Relaxed surfaces of SbZnKPLi (P4/nmm)

Miller indices refer to the conventional cell with roughly a = 4.3 Å, c = 11.3 Å. A slab's termination, or an adsorbate's site, needn't be the most stable one. Unless it was free, the lattice is the bulk crystal's, which may come from another functional.

A (100) slab (6 K, 6 Li, 6 P, 6 Sb and 6 Zn atoms), relaxed in r2SCAN+rVV10:
30
Lattice="4.3517 0 0 0 11.3131 0 0 0 26.4394" pbc="T T F"
Li 3.264 9.154 7.378
Sb 1.088 0.054 7.601
K 3.264 3.17 7.646
P 3.264 6.724 7.915
Zn 1.088 5.797 8.199
Sb 3.264 11.191 9.554
Li 1.088 1.787 9.907
K 1.088 8.35 9.949
P 1.088 4.251 10.054
Zn 3.264 5.642 10.118
Li 3.264 9.453 12.012
Sb 1.088 0.041 12.233
K 3.264 2.986 12.151
Zn 1.088 5.631 12.152
P 3.264 6.965 12.181
Sb 3.264 11.272 14.206
P 1.088 4.348 14.259
Zn 3.264 5.682 14.287
K 1.088 8.327 14.289
Li 1.088 1.86 14.427
Zn 1.088 5.671 16.321
P 3.264 7.062 16.385
K 3.264 2.963 16.49
Li 3.264 9.526 16.532
Sb 1.088 0.122 16.885
Zn 3.264 5.516 18.24
P 1.088 4.59 18.525
K 1.088 8.144 18.794
Sb 3.264 11.259 18.838
Li 1.088 2.16 19.062

A (201) slab (10 K, 10 Li, 10 P, 10 Sb and 10 Zn atoms), relaxed in r2SCAN+rVV10:
50
Lattice="4.3517 0 0 0 23.041 0 0 0 26.2435" pbc="T T F"
Sb 1.088 22.554 7.644
Li 3.264 1.623 7.812
K 1.088 14.152 8.337
Li 1.088 19.951 8.604
P 3.264 3.9 8.801
P 1.088 17.5 9.064
K 3.264 7.408 9.236
Zn 3.264 16.567 9.207
Zn 1.088 4.726 9.284
Sb 3.264 22.104 9.541
Sb 1.088 10.398 9.673
Li 3.264 12.273 10.214
K 1.088 1.867 10.482
P 3.264 14.688 10.734
Zn 1.088 16.077 11.075
Zn 3.264 4.506 11.176
P 1.088 5.865 11.425
K 3.264 18.796 11.407
Li 1.088 8.293 11.765
Sb 3.264 10.112 11.799
Sb 1.088 21.531 12.126
Li 3.264 0.372 12.27
K 1.088 12.963 12.541
P 3.264 2.794 12.924
Zn 3.264 15.647 13.076
Zn 1.088 4.107 13.168
P 1.088 16.96 13.32
K 3.264 6.79 13.702
Li 1.088 19.382 13.974
Sb 3.264 21.263 14.117
Sb 1.088 9.642 14.444
Li 3.264 11.46 14.479
K 1.088 0.957 14.836
P 3.264 13.889 14.819
Zn 1.088 15.248 15.067
Zn 3.264 3.677 15.168
P 1.088 5.065 15.509
K 3.264 17.886 15.762
Li 1.088 7.48 16.03
Sb 3.264 9.355 16.57
Sb 1.088 20.69 16.703
Zn 1.088 3.186 17.037
K 1.088 12.345 17.008
Zn 3.264 15.027 16.96
P 3.264 2.254 17.179
P 1.088 15.854 17.442
Li 3.264 22.843 17.64
K 3.264 5.601 17.907
Li 1.088 18.131 18.432
Sb 3.264 20.241 18.6

A (101) slab (6 K, 6 Li, 6 P, 6 Sb and 6 Zn atoms), relaxed in r2SCAN+rVV10:
30
Lattice="4.3517 0 0 0 12.1213 0 0 0 27.583" pbc="T T F"
K 1.088 2.656 7.903
Sb 1.088 10.968 8.53
Li 1.088 8.263 9.113
Zn 3.264 4.868 9.183
P 1.088 5.796 9.204
Li 3.264 0.52 9.454
P 3.264 2.775 10.385
Sb 3.264 10.108 10.362
Zn 1.088 4.071 10.958
K 3.264 6.707 11.725
K 1.088 0.782 11.809
Zn 3.264 3.32 12.839
Sb 1.088 9.312 12.824
P 1.088 4.563 13.331
Li 3.264 11.097 13.264
P 3.264 1.309 14.251
Li 1.088 6.896 14.319
Zn 1.088 2.552 14.744
Sb 3.264 8.682 14.759
K 3.264 5.09 15.774
K 1.088 11.286 15.858
Zn 3.264 1.801 16.625
P 1.088 3.097 17.198
Sb 1.088 7.885 17.221
Li 1.088 5.352 18.129
P 3.264 0.076 18.379
Zn 1.088 1.004 18.4
Li 3.264 9.73 18.47
Sb 3.264 7.025 19.053
K 3.264 3.216 19.68

A (110) slab (8 K, 8 Li, 8 P, 8 Sb and 8 Zn atoms), relaxed in r2SCAN+rVV10:
40
Lattice="6.1543 0 0 0 11.3131 0 0 0 27.8686" pbc="T T F"
K 0 7.771 7.518
P 3.077 6.858 8.064
Li 3.077 9.311 8.088
Sb 1.422 0.012 9.16
Sb 4.733 0.012 9.16
Zn 1.775 5.948 9.722
Zn 4.379 5.948 9.722
Li 3.077 1.946 10.411
K 0 3.09 10.59
Li 0 9.427 10.692
P 3.077 4.35 11.047
P 0 6.932 10.965
K 3.077 8.442 11.09
Sb 1.613 0.029 12.182
Sb 4.542 0.029 12.182
Zn 1.534 5.617 12.528
Zn 4.62 5.617 12.528
Li 0 1.74 13.754
K 3.077 2.891 13.924
P 0 4.278 13.916
K 0 8.422 13.944
P 3.077 7.035 13.953
Li 3.077 9.573 14.114
Zn 1.543 5.697 15.34
Zn 4.612 5.697 15.34
Sb 1.465 11.284 15.686
Sb 4.69 11.284 15.686
K 0 2.871 16.778
P 0 6.963 16.821
P 3.077 4.381 16.904
Li 3.077 1.886 17.177
K 3.077 8.223 17.278
Li 0 9.367 17.458
Zn 1.302 5.365 18.147
Zn 4.852 5.365 18.147
Sb 1.655 11.301 18.708
Sb 4.499 11.301 18.708
Li 0 2.002 19.78
P 0 4.455 19.805
K 3.077 3.542 20.351

A (101) slab (12 K, 12 Li, 12 P, 12 Sb and 12 Zn atoms), relaxed in r2SCAN+rVV10:
60
Lattice="8.7035 0 0 0 12.1213 0 0 0 27.9067" pbc="T T F"
K 3.2 6.331 7.674
K 5.437 1.184 8.04
Sb 1.13 9.238 8.663
Sb 5.374 9.377 8.658
Zn 7.672 3.395 9.328
Zn 3.185 3.305 9.392
P 5.409 4.313 9.351
P 1.1 4.423 9.446
Li 3.055 11.206 9.406
Li 7.933 11.287 9.375
Li 5.721 6.765 9.784
Li 0.87 6.796 10.026
P 7.612 1.312 10.534
Sb 7.595 8.777 10.539
P 3.265 1.25 10.556
Sb 3.276 8.649 10.57
Zn 1.082 2.523 11.058
Zn 5.43 2.54 11.1
K 5.45 11.396 11.864
K 7.605 5.02 12.013
K 3.273 5.095 11.955
K 1.089 11.407 11.967
Zn 3.261 1.748 12.995
Zn 7.616 1.76 13.005
Sb 1.064 7.729 12.994
Sb 5.458 7.705 12.979
Li 3.266 9.568 13.395
Li 7.611 9.577 13.401
P 1.086 2.998 13.493
P 5.441 3.004 13.502
P 3.266 11.871 14.414
P 7.614 11.864 14.404
Li 1.086 5.301 14.512
Li 5.444 5.292 14.505
Zn 1.09 0.999 14.912
Zn 5.439 0.987 14.902
Sb 3.287 7.139 14.913
Sb 7.597 7.164 14.927
K 3.263 3.462 15.94
K 5.45 9.848 15.894
K 7.605 3.472 16.043
K 1.079 9.773 15.952
Zn 3.269 0.224 16.849
Zn 7.625 0.207 16.807
Sb 1.075 6.22 17.337
P 5.444 1.435 17.372
P 1.087 1.497 17.351
Sb 5.46 6.091 17.368
Li 3.481 8.073 17.881
Li 7.334 8.103 18.122
Li 5.123 3.581 18.531
Li 1.297 3.662 18.501
P 3.252 10.446 18.46
Zn 1.166 11.564 18.515
P 7.646 10.556 18.556
Zn 5.384 11.473 18.579
Sb 7.681 5.491 19.249
Sb 3.222 5.631 19.244
K 7.618 1.564 19.867
K 1.152 8.538 20.233
